Relaxed structures from a DFT study of As on Si's site next to O on C's site in SiC (P63mc)

They can include metastable forms and reference structures, such as a clean host or a free molecule. Learned potentials proposed many of the starting structures, and made any amorphous part.

A periodic cell (AsC199OSi199, charge +3), relaxed in r2SCAN:
400
Lattice="15.3894 0 0 -7.6947 13.3276 0 0 0 20.1543" pbc="T T T"
C 3.078 -0.001 1.889
C 6.155 0 1.891
C 9.233 0 1.891
C 12.31 -0.001 1.889
C 1.54 2.665 1.885
C 4.618 2.666 1.889
C 7.694 2.666 1.89
C 10.77 2.666 1.889
C 13.848 2.665 1.885
C -0.001 5.333 1.885
C 3.081 5.333 1.885
C 6.156 5.332 1.889
C 9.232 5.332 1.889
C 12.308 5.333 1.885
C -4.618 7.997 1.889
C -1.541 7.998 1.889
C 1.539 7.998 1.889
C 4.617 7.997 1.889
C 7.694 7.997 1.889
C -6.156 10.662 1.889
C -3.079 10.662 1.89
C -0.001 10.663 1.891
C 3.077 10.662 1.89
C 6.155 10.662 1.889
C 7.694 13.324 1.885
Si -0.001 1.77 2.488
Si 3.084 1.774 2.498
Si 6.158 1.776 2.515
Si 9.23 1.776 2.515
Si 12.304 1.774 2.498
Si -1.546 4.447 2.488
Si 1.545 4.447 2.488
Si 4.621 4.444 2.511
Si 7.694 4.443 2.515
Si 10.768 4.444 2.511
Si -3.081 7.112 2.511
Si -0.001 7.116 2.498
Si 3.08 7.112 2.511
Si 6.156 7.109 2.515
Si 9.232 7.109 2.515
Si -4.617 9.774 2.515
Si -1.54 9.777 2.515
Si 1.539 9.777 2.515
Si 4.616 9.774 2.515
Si 7.694 9.773 2.515
Si -6.155 12.435 2.511
Si -3.076 12.438 2.515
Si -0.001 12.44 2.517
Si 3.075 12.438 2.515
Si 6.154 12.435 2.511
C -0.001 1.773 4.402
C 3.086 1.773 4.414
C 6.156 1.777 4.416
C 9.233 1.777 4.416
C 12.303 1.773 4.414
C -1.544 4.445 4.402
C 1.543 4.445 4.402
C 4.617 4.443 4.414
C 7.694 4.443 4.415
C 10.771 4.443 4.414
C -3.079 7.109 4.414
C -0.001 7.118 4.414
C 3.078 7.109 4.414
C 6.156 7.109 4.414
C 9.233 7.109 4.414
C -4.617 9.774 4.415
C -1.539 9.774 4.416
C 1.538 9.774 4.416
C 4.616 9.774 4.415
C 7.694 9.774 4.414
C -6.156 12.439 4.414
C -3.078 12.439 4.416
C -0.001 12.44 4.417
C 3.077 12.439 4.416
C 6.155 12.439 4.414
Si 1.548 2.66 4.94
Si 13.84 2.66 4.94
Si -0.001 5.342 4.94
Si 6.157 0 5.036
Si 9.232 0 5.036
Si 4.627 2.67 5.031
Si 7.694 2.667 5.035
Si 10.761 2.67 5.031
Si 3.091 5.339 5.023
Si 6.16 5.335 5.033
Si 9.229 5.335 5.033
Si 12.298 5.339 5.023
Si -1.548 8.004 5.031
Si 1.547 8.004 5.031
Si 4.621 7.999 5.033
Si 7.694 7.997 5.035
Si 10.767 7.999 5.033
Si -3.08 10.662 5.035
Si -0.001 10.664 5.036
Si 3.079 10.662 5.035
Si 6.156 10.657 5.033
Si 9.232 10.657 5.033
Si -4.616 13.317 5.031
Si 4.614 13.317 5.031
Si 7.694 13.313 5.023
C 3.078 0.002 6.927
C 6.155 0.001 6.928
C 9.234 0.001 6.928
C 12.311 0.002 6.928
C 1.574 2.645 6.913
C 13.814 2.645 6.913
C 4.615 2.665 6.928
C 7.694 2.665 6.928
C 10.773 2.665 6.928
C 3.08 5.333 6.924
C 6.156 5.331 6.927
C 9.233 5.331 6.927
C 12.309 5.333 6.924
C -0.001 5.373 6.913
C -4.617 7.998 6.927
C -1.538 7.996 6.928
C 1.537 7.996 6.928
C 4.616 7.998 6.927
C 7.694 7.997 6.927
C -6.156 10.662 6.927
C -3.078 10.663 6.928
C -0.001 10.662 6.928
C 3.077 10.663 6.928
C 6.155 10.662 6.927
C 7.694 13.325 6.924
As -0.001 3.554 7.3
Si 1.54 0.841 7.56
Si 13.849 0.841 7.56
Si 4.622 0.885 7.56
Si 7.694 0.888 7.56
Si 10.766 0.885 7.56
Si 3.119 3.577 7.56
Si 6.163 3.558 7.558
Si 9.226 3.558 7.558
Si 12.269 3.577 7.56
Si -1.58 6.245 7.56
Si 1.579 6.245 7.56
Si 4.631 6.228 7.558
Si 7.694 6.223 7.558
Si 10.758 6.228 7.558
Si -3.085 8.89 7.558
Si -0.001 8.892 7.56
Si 3.084 8.89 7.558
Si 6.158 8.884 7.558
Si 9.231 8.884 7.558
Si -4.617 11.543 7.558
Si 4.616 11.543 7.558
Si 7.694 11.534 7.558
Si -1.539 11.551 7.56
Si 1.538 11.551 7.56
C 1.518 0.913 9.451
C 4.614 0.89 9.454
C 7.694 0.89 9.454
C 10.775 0.89 9.454
C 13.87 0.913 9.451
C 3.047 3.56 9.451
C 6.149 3.556 9.453
C 9.239 3.556 9.453
C 12.342 3.56 9.451
C -1.529 6.191 9.451
C 1.528 6.191 9.451
C 4.613 6.218 9.454
C 7.694 6.22 9.454
C 10.775 6.218 9.454
C -3.077 8.879 9.453
C -0.001 8.882 9.454
C 3.076 8.879 9.453
C 6.155 8.886 9.454
C 9.233 8.886 9.454
C -4.622 11.555 9.453
C -1.54 11.551 9.454
C 1.539 11.551 9.454
C 4.621 11.555 9.453
C 7.694 11.554 9.454
O -0.001 3.554 9.644
Si 1.616 2.621 10.144
Si 13.772 2.621 10.144
Si 4.628 2.657 10.088
Si 7.694 2.663 10.083
Si 10.761 2.657 10.088
Si 3.09 5.339 10.096
Si 6.159 5.333 10.084
Si 9.23 5.333 10.084
Si 12.298 5.339 10.096
Si -0.001 5.421 10.144
Si -1.538 8.011 10.088
Si 1.536 8.011 10.088
Si 4.619 7.999 10.084
Si 7.694 7.997 10.082
Si 10.769 7.999 10.084
Si -3.076 10.664 10.083
Si -0.001 10.668 10.083
Si 3.075 10.664 10.083
Si 6.155 10.659 10.084
Si 9.233 10.659 10.084
Si -4.604 13.323 10.088
Si -1.535 13.326 10.083
Si 1.534 13.326 10.083
Si 4.603 13.323 10.088
Si 7.694 13.313 10.096
C -0.001 0 11.97
C 3.075 0.002 11.967
C 6.155 0.001 11.967
C 9.234 0.001 11.967
C 12.313 0.002 11.967
C -1.532 2.67 11.976
C 1.531 2.67 11.976
C 4.614 2.667 11.967
C 7.694 2.667 11.966
C 10.774 2.667 11.967
C -3.079 5.332 11.97
C -0.001 5.323 11.976
C 3.078 5.332 11.97
C 6.155 5.332 11.967
C 9.233 5.332 11.967
C -4.618 7.997 11.967
C -1.54 7.994 11.967
C 1.538 7.994 11.967
C 4.617 7.997 11.967
C 7.694 7.997 11.967
C -6.157 10.662 11.967
C -3.079 10.662 11.966
C -0.001 10.662 11.967
C 3.078 10.662 11.966
C 6.156 10.662 11.967
Si -0.001 1.762 12.619
Si 3.092 1.769 12.614
Si 6.16 1.775 12.603
Si 9.229 1.775 12.603
Si 12.296 1.769 12.614
Si 4.624 4.445 12.607
Si 7.694 4.444 12.603
Si 10.764 4.445 12.607
Si -1.553 4.451 12.619
Si 1.552 4.451 12.619
Si -3.084 7.114 12.607
Si -0.001 7.126 12.614
Si 3.083 7.114 12.607
Si 6.157 7.11 12.603
Si 9.231 7.11 12.603
Si -4.618 9.774 12.603
Si -1.54 9.779 12.603
Si 1.539 9.779 12.603
Si 4.617 9.774 12.603
Si 7.694 9.772 12.603
Si -6.154 12.432 12.607
Si -3.075 12.437 12.603
Si -0.001 12.44 12.603
Si 3.073 12.437 12.603
Si 6.153 12.432 12.607
C -0.001 1.777 14.497
C 3.076 1.778 14.496
C 6.155 1.778 14.493
C 9.233 1.778 14.493
C 12.312 1.778 14.496
C -1.539 4.443 14.497
C 1.538 4.443 14.497
C 4.616 4.443 14.494
C 7.694 4.443 14.493
C 10.772 4.443 14.494
C -3.079 7.108 14.494
C -0.001 7.107 14.496
C 3.078 7.108 14.494
C 6.155 7.109 14.494
C 9.233 7.109 14.494
C -4.618 9.774 14.493
C -1.54 9.773 14.493
C 1.538 9.773 14.493
C 4.616 9.774 14.493
C 7.694 9.774 14.494
C -6.157 12.439 14.494
C -3.079 12.44 14.493
C -0.001 12.44 14.493
C 3.078 12.44 14.493
C 6.155 12.439 14.494
Si 6.156 0 15.12
Si 9.233 0 15.12
Si 1.54 2.665 15.125
Si 4.62 2.667 15.122
Si 7.694 2.667 15.12
Si 10.769 2.667 15.122
Si 13.849 2.665 15.125
Si -0.001 5.333 15.125
Si 3.082 5.334 15.123
Si 6.157 5.333 15.12
Si 9.231 5.333 15.12
Si 12.307 5.334 15.123
Si -1.542 7.999 15.122
Si 1.541 7.999 15.122
Si 4.619 7.998 15.12
Si 7.694 7.997 15.12
Si 10.77 7.998 15.12
Si -3.079 10.662 15.12
Si -0.001 10.663 15.12
Si 3.078 10.662 15.12
Si 6.156 10.66 15.12
Si 9.233 10.66 15.12
Si -4.617 13.324 15.122
Si 4.616 13.324 15.122
Si 7.694 13.323 15.123
C -0.001 0 17.006
C 3.078 0 17.006
C 6.155 0 17.005
C 9.233 0 17.005
C 12.311 0 17.006
C -1.54 2.666 17.007
C 1.539 2.666 17.007
C 4.617 2.666 17.006
C 7.694 2.666 17.006
C 10.772 2.666 17.006
C -3.079 5.332 17.006
C -0.001 5.332 17.007
C 3.078 5.332 17.006
C 6.155 5.331 17.006
C 9.233 5.331 17.006
C -4.617 7.997 17.006
C -1.539 7.997 17.006
C 1.538 7.997 17.006
C 4.616 7.997 17.006
C 7.694 7.997 17.006
C -6.156 10.662 17.006
C -3.078 10.663 17.006
C -0.001 10.663 17.005
C 3.077 10.663 17.006
C 6.155 10.662 17.006
Si 1.539 0.887 17.635
Si 4.618 0.888 17.636
Si 7.694 0.889 17.636
Si 10.771 0.888 17.636
Si 13.849 0.887 17.635
Si -0.001 3.554 17.635
Si 3.08 3.555 17.635
Si 6.156 3.555 17.636
Si 9.232 3.555 17.636
Si 12.309 3.555 17.635
Si -1.541 6.222 17.635
Si 1.54 6.222 17.635
Si 4.618 6.221 17.635
Si 7.694 6.221 17.636
Si 10.77 6.221 17.635
Si -3.079 8.886 17.636
Si -0.001 8.887 17.636
Si 3.078 8.886 17.636
Si 6.156 8.885 17.636
Si 9.233 8.885 17.636
Si -4.617 11.55 17.636
Si 4.616 11.55 17.636
Si 7.694 11.549 17.635
Si -1.539 11.551 17.636
Si 1.538 11.551 17.636
C 1.539 0.888 19.53
C 4.617 0.889 19.531
C 7.694 0.889 19.532
C 10.772 0.889 19.531
C 13.85 0.888 19.53
C -0.001 3.554 19.53
C 3.078 3.555 19.53
C 6.156 3.555 19.531
C 9.233 3.555 19.531
C 12.31 3.555 19.53
C -1.54 6.221 19.53
C 1.539 6.221 19.53
C 4.618 6.221 19.53
C 7.694 6.22 19.531
C 10.771 6.221 19.53
C -3.079 8.886 19.531
C -0.001 8.886 19.531
C 3.078 8.886 19.531
C 6.155 8.885 19.531
C 9.233 8.885 19.531
C 7.694 11.55 19.53
C -4.617 11.551 19.531
C -1.539 11.551 19.532
C 1.538 11.551 19.532
C 4.616 11.551 19.531
Si 1.54 2.665 20.141
Si 4.619 2.665 20.148
Si 10.77 2.665 20.148
Si 13.848 2.665 20.141
Si -0.001 5.334 20.141
Si 3.081 5.333 20.145
Si 12.308 5.333 20.145
Si -1.54 7.999 20.148
Si 1.539 7.999 20.148
Si -4.616 13.326 20.148
Si 4.615 13.326 20.148
Si 7.694 13.324 20.145
Si 6.156 0 20.152
Si 9.232 0 20.152
Si 7.694 2.665 20.151
Si 6.156 5.332 20.151
Si 9.232 5.332 20.151
Si -4.618 7.998 20.151
Si 4.617 7.998 20.151
Si 7.694 7.997 20.151
Si -6.156 10.661 20.151
Si -3.078 10.663 20.151
Si -0.001 10.664 20.152
Si 3.077 10.663 20.151
Si 6.155 10.661 20.151

A periodic cell (AsC199OSi199, charge +2, net moment 1 μB), relaxed in r2SCAN:
400
Lattice="15.3894 0 0 -7.6947 13.3276 0 0 0 20.1543" pbc="T T T"
Si -0.001 0 0
Si 3.077 0 0
Si 6.155 0 0
Si 9.233 -0.001 -0.002
Si 12.311 -0.001 -0.002
Si -1.54 2.665 0
Si 1.539 2.666 0.002
Si 4.616 2.666 0.002
Si 7.694 2.665 0
Si 10.772 2.665 -0.001
Si -3.078 5.331 -0.002
Si -0.001 5.332 0
Si 3.077 5.333 0
Si 6.155 5.332 0
Si 9.233 5.331 -0.002
Si 1.539 7.998 -0.002
Si 4.616 7.998 -0.002
C -1.539 2.663 1.89
C 1.54 2.662 1.895
C 4.614 2.662 1.895
C 7.694 2.663 1.89
C 10.772 2.663 1.889
C 0 5.329 1.889
C 3.077 5.33 1.89
C 6.155 5.329 1.889
C 9.233 5.328 1.888
C 12.311 5.328 1.888
C -1.539 7.994 1.888
C 1.539 7.996 1.888
C 4.616 7.996 1.888
C 7.694 7.994 1.888
C 10.772 7.993 1.887
C -3.078 10.66 1.89
C 0 10.661 1.888
C 3.077 10.661 1.888
C 6.155 10.661 1.888
C 9.233 10.66 1.89
C -7.694 13.325 1.892
C -4.617 13.324 1.893
C -1.541 13.325 1.892
C 1.538 13.326 1.889
C 4.617 13.326 1.889
Si -0.001 1.776 2.517
Si 3.077 1.77 2.522
Si 6.156 1.776 2.517
Si 9.233 1.775 2.517
Si 12.311 1.775 2.517
Si -1.539 4.44 2.516
Si 1.539 4.441 2.517
Si 4.615 4.441 2.517
Si 7.694 4.44 2.516
Si 10.772 4.44 2.516
Si -3.078 7.104 2.514
Si 0.001 7.106 2.515
Si 3.077 7.107 2.516
Si 6.153 7.106 2.515
Si 9.232 7.104 2.514
Si -4.617 9.768 2.511
Si -1.537 9.77 2.512
Si 1.539 9.772 2.516
Si 4.615 9.772 2.516
Si 7.692 9.77 2.512
Si -6.156 12.436 2.516
Si -3.079 12.436 2.516
Si 0 12.437 2.516
Si 3.077 12.438 2.516
Si 6.154 12.437 2.516
C 0 1.774 4.417
C 3.077 1.762 4.433
C 6.154 1.774 4.417
C 9.233 1.774 4.415
C 12.311 1.774 4.415
C -1.538 4.439 4.414
C 1.541 4.438 4.415
C 4.614 4.438 4.415
C 7.693 4.439 4.414
C 10.772 4.438 4.414
C -3.077 7.102 4.412
C 0.002 7.104 4.412
C 3.077 7.106 4.414
C 6.152 7.104 4.412
C 9.232 7.102 4.412
C -4.617 9.765 4.412
C -1.536 9.766 4.413
C 1.539 9.772 4.415
C 4.616 9.772 4.415
C 7.691 9.766 4.413
C -6.156 12.431 4.423
C -3.079 12.431 4.423
C -0.001 12.436 4.415
C 3.077 12.437 4.414
C 6.156 12.436 4.415
Si 6.159 -0.001 5.029
Si 15.385 -0.001 5.029
Si 1.537 2.664 5.033
Si 4.618 2.664 5.033
Si 7.695 2.663 5.034
Si 10.772 2.662 5.034
Si 13.849 2.663 5.034
Si 0.001 5.327 5.032
Si 3.077 5.33 5.034
Si 6.154 5.327 5.032
Si 9.233 5.324 5.033
Si 12.311 5.324 5.033
Si -1.536 7.987 5.028
Si 1.539 7.994 5.033
Si 4.615 7.994 5.033
Si 7.691 7.987 5.028
Si 10.772 7.984 5.027
Si -3.074 10.648 5.016
Si 9.228 10.648 5.016
Si 0.002 10.659 5.031
Si 3.077 10.661 5.034
Si 6.153 10.659 5.031
Si -4.617 13.309 5.041
Si 1.54 13.326 5.033
Si 4.615 13.326 5.033
C -1.537 2.662 6.928
C 1.542 2.662 6.928
C 4.613 2.662 6.928
C 7.692 2.662 6.928
C 10.772 2.661 6.927
C 0.003 5.327 6.925
C 3.077 5.331 6.927
C 6.151 5.327 6.925
C 9.231 5.323 6.926
C 12.313 5.323 6.926
C -1.534 7.984 6.921
C 1.539 7.996 6.926
C 4.616 7.996 6.926
C 7.688 7.984 6.921
C 10.772 7.982 6.924
C -3.072 10.639 6.926
C 9.227 10.639 6.926
C -0.004 10.659 6.927
C 3.077 10.661 6.927
C 6.158 10.659 6.927
C -7.694 13.325 6.929
C -1.541 13.325 6.929
C 1.538 13.325 6.926
C 4.617 13.325 6.926
C -4.617 13.286 6.997
Si 1.527 0.895 7.539
Si 4.628 0.895 7.539
Si -3.071 8.849 7.543
Si 9.226 8.849 7.543
Si -4.617 11.472 7.471
Si -1.537 11.549 7.54
Si 7.692 11.549 7.54
Si 7.7 0.888 7.553
Si 10.772 0.886 7.555
Si 13.845 0.888 7.553
Si 9.234 3.547 7.556
Si 12.31 3.547 7.556
Si -0.003 3.555 7.554
Si 3.077 3.561 7.555
Si 6.158 3.555 7.554
Si -1.537 6.208 7.552
Si 1.538 6.221 7.555
Si 4.616 6.221 7.555
Si 7.691 6.207 7.552
Si 10.772 6.201 7.553
Si 0.001 8.88 7.552
Si 3.077 8.885 7.555
Si 6.154 8.88 7.552
Si 1.539 11.55 7.552
Si 4.616 11.55 7.552
O -4.617 11.111 9.279
C -1.539 6.209 9.45
C 7.694 6.209 9.45
C 10.772 6.201 9.45
C -3.069 8.839 9.445
C 9.224 8.839 9.445
C -1.591 11.555 9.44
C 7.746 11.555 9.44
C 7.691 0.886 9.453
C 10.772 0.884 9.452
C 13.853 0.886 9.453
C 1.487 0.957 9.451
C 4.668 0.957 9.451
C 9.233 3.546 9.453
C 12.311 3.546 9.453
C -0.01 3.568 9.453
C 3.077 3.573 9.457
C 6.165 3.568 9.453
C 1.536 6.227 9.453
C 4.619 6.227 9.453
C -0.006 8.886 9.45
C 3.077 8.889 9.452
C 6.161 8.886 9.45
C 1.528 11.552 9.45
C 4.627 11.552 9.45
Si 6.177 0 10.093
Si 9.236 0 10.079
Si 12.308 0 10.079
Si 15.367 0 10.093
Si 1.527 2.74 10.099
Si 4.628 2.74 10.099
Si 7.697 2.667 10.081
Si 10.772 2.661 10.079
Si 13.847 2.667 10.081
Si -0.002 5.342 10.081
Si 6.156 5.342 10.081
Si 9.231 5.319 10.078
Si 12.313 5.319 10.078
Si 3.077 5.356 10.082
Si -1.524 7.97 10.078
Si 1.54 8.003 10.077
Si 4.615 8.003 10.077
Si 7.679 7.97 10.078
Si 10.772 7.959 10.08
Si -3.03 10.564 10.065
Si 9.185 10.564 10.065
Si -0.004 10.656 10.076
Si 3.077 10.662 10.077
Si 6.159 10.656 10.076
As 3.077 0.191 10.161
C -6.126 10.678 11.925
C -3.109 10.678 11.925
C 0.002 0.007 11.968
C 6.152 0.007 11.968
C 9.232 0.003 11.965
C 12.312 0.003 11.965
C -1.538 2.669 11.967
C 1.536 2.687 11.977
C 4.619 2.687 11.977
C 7.693 2.669 11.967
C 10.772 2.666 11.966
C -3.078 5.33 11.965
C -0.003 5.341 11.968
C 3.077 5.344 11.97
C 6.158 5.341 11.968
C 9.233 5.33 11.965
C -1.543 7.999 11.963
C 1.537 8.005 11.965
C 4.618 8.005 11.965
C 7.697 7.999 11.963
C 10.772 7.992 11.962
C -0.008 10.669 11.959
C 3.077 10.668 11.963
C 6.163 10.669 11.959
C 3.077 0.048 12.058
Si -0.005 1.791 12.608
Si 6.159 1.791 12.608
Si 9.234 1.781 12.601
Si 12.31 1.781 12.601
Si 3.077 1.851 12.646
Si -1.54 4.447 12.602
Si 7.695 4.447 12.602
Si 10.772 4.442 12.6
Si 1.535 4.469 12.611
Si 4.62 4.469 12.611
Si -3.077 7.103 12.6
Si 0 7.116 12.603
Si 3.077 7.121 12.602
Si 6.154 7.116 12.603
Si 9.232 7.103 12.6
Si -4.617 9.761 12.597
Si -1.538 9.773 12.588
Si 1.539 9.779 12.597
Si 4.616 9.779 12.597
Si 7.692 9.773 12.588
Si -6.178 12.442 12.614
Si -3.057 12.442 12.614
Si 0.006 12.444 12.602
Si 3.077 12.443 12.6
Si 6.149 12.444 12.602
C 0.002 1.782 14.497
C 3.077 1.795 14.517
C 6.153 1.782 14.497
C 9.232 1.781 14.493
C 12.312 1.781 14.493
C -1.539 4.446 14.494
C 7.694 4.446 14.494
C 10.772 4.445 14.492
C 1.538 4.453 14.5
C 4.617 4.453 14.5
C -3.079 7.11 14.49
C -0.002 7.115 14.493
C 3.077 7.117 14.494
C 6.157 7.115 14.493
C 9.234 7.11 14.49
C -4.617 9.777 14.483
C -1.548 9.781 14.479
C 1.536 9.78 14.489
C 4.619 9.78 14.489
C 7.702 9.781 14.479
C -6.155 12.442 14.492
C -3.08 12.442 14.492
C -0.002 12.445 14.491
C 3.077 12.444 14.492
C 6.157 12.445 14.491
Si -0.004 0.006 15.123
Si 3.077 0.008 15.125
Si 6.159 0.006 15.123
Si 9.235 0.005 15.119
Si 12.31 0.005 15.119
Si -1.542 2.671 15.122
Si 1.532 2.68 15.133
Si 4.623 2.68 15.133
Si 7.697 2.671 15.122
Si 10.772 2.669 15.119
Si -3.079 5.332 15.119
Si -0.004 5.339 15.123
Si 3.077 5.342 15.125
Si 6.158 5.339 15.123
Si 9.234 5.332 15.119
Si -4.617 7.995 15.117
Si -1.542 8 15.115
Si 1.538 8.003 15.119
Si 4.617 8.003 15.119
Si 7.697 8 15.115
Si -6.154 10.663 15.12
Si -3.08 10.663 15.12
Si -0.002 10.667 15.115
Si 3.077 10.667 15.117
Si 6.156 10.667 15.115
C 0.001 0.003 17.006
C 3.077 0.003 17.006
C 6.154 0.003 17.006
C 9.232 0.002 17.005
C 12.312 0.002 17.005
C -1.539 2.668 17.007
C 1.537 2.671 17.013
C 4.618 2.671 17.013
C 7.694 2.668 17.007
C 10.772 2.667 17.005
C -3.079 5.333 17.005
C -0.001 5.335 17.008
C 3.077 5.336 17.009
C 6.156 5.335 17.008
C 9.233 5.333 17.005
C -4.617 7.999 17.002
C -1.541 8.001 17.001
C 1.538 8 17.005
C 4.617 8 17.005
C 7.695 8.001 17.001
C -6.155 10.665 17.003
C -3.08 10.665 17.003
C -0.003 10.664 17.001
C 3.077 10.664 17.003
C 6.158 10.664 17.001
Si 1.537 0.892 17.64
Si 4.617 0.892 17.64
Si 7.695 0.891 17.638
Si 10.772 0.89 17.637
Si 13.849 0.891 17.638
Si -0.003 3.559 17.642
Si 3.077 3.56 17.642
Si 6.158 3.559 17.642
Si 9.234 3.556 17.637
Si 12.31 3.556 17.637
Si -1.541 6.223 17.636
Si 1.538 6.224 17.639
Si 4.617 6.224 17.639
Si 7.695 6.223 17.636
Si 10.772 6.221 17.636
Si -3.079 8.886 17.636
Si -0.001 8.887 17.635
Si 3.077 8.888 17.636
Si 6.156 8.887 17.635
Si 9.233 8.886 17.636
Si -4.617 11.553 17.637
Si -1.539 11.552 17.636
Si 1.538 11.552 17.634
Si 4.616 11.552 17.634
Si 7.694 11.552 17.636
C 1.539 0.889 19.534
C 4.616 0.889 19.534
C 7.693 0.888 19.532
C 10.772 0.888 19.531
C 13.851 0.888 19.532
C 0 3.554 19.535
C 3.077 3.555 19.535
C 6.155 3.554 19.535
C 9.233 3.554 19.531
C 12.311 3.554 19.531
C -1.54 6.22 19.53
C 1.538 6.221 19.532
C 4.616 6.221 19.532
C 7.694 6.22 19.53
C 10.772 6.22 19.53
C -3.079 8.886 19.53
C -0.001 8.886 19.529
C 3.077 8.886 19.53
C 6.156 8.886 19.529
C 9.233 8.886 19.53
C -4.617 11.551 19.531
C -1.54 11.551 19.53
C 1.538 11.551 19.529
C 4.617 11.551 19.529
C 7.695 11.551 19.53
Si -4.617 7.995 20.151
Si -1.539 7.996 20.152
Si 7.694 7.996 20.152
Si -6.157 10.662 20.152
Si -3.078 10.662 20.152
Si 0 10.662 20.152
Si 3.077 10.662 20.152
Si 6.155 10.662 20.152
